Relaxed crystal structures

LiO2 (Pnnm), relaxed in HSE06:
{"group": "Pnnm", "cell": {"a": 4.055, "b": 4.821, "c": 2.882}, "sites": [["Li", "2a", 0, 0, 0], ["O", "4g", 0.121, 0.4107, 0]]}

LiO2 (P4/mbm), relaxed in r2SCAN:
{"group": "P4/mbm", "cell": {"a": 4.427, "c": 2.501}, "sites": [["Li", "2a", 0, 0, 0], ["O", "4h", 0.1055, 0.6055, 0.5]]}

LiO2 (P-421m), relaxed in r2SCAN:
{"group": "P-42_1m", "cell": {"a": 4.426, "c": 2.505}, "sites": [["Li", "2a", 0, 0, 0], ["O", "4e", 0.1055, 0.6055, 0.464]]}

LiO2 (Cmc21), relaxed in r2SCAN:
{"group": "Cmc2_1", "cell": {"a": 2.732, "b": 9.321, "c": 4.137}, "sites": [["Li", "4a", 0, 0.1159, 0], ["O", "4a", 0, 0.5774, 0.6067], ["O", "4a", 0, 0.6717, 0.3676]]}

CoO2 (Pa-3), relaxed in r2SCAN:
{"group": "Pa-3", "cell": {"a": 4.551}, "sites": [["Co", "4a", 0, 0, 0], ["O", "8c", 0.359, 0.359, 0.359]]}

LiO2 (P63/mmc), relaxed in r2SCAN:
{"group": "P6_3/mmc", "cell": {"a": 2.954, "c": 7.129}, "sites": [["Li", "2a", 0, 0, 0], ["O", "4f", "1/3", "2/3", 0.1578]]}
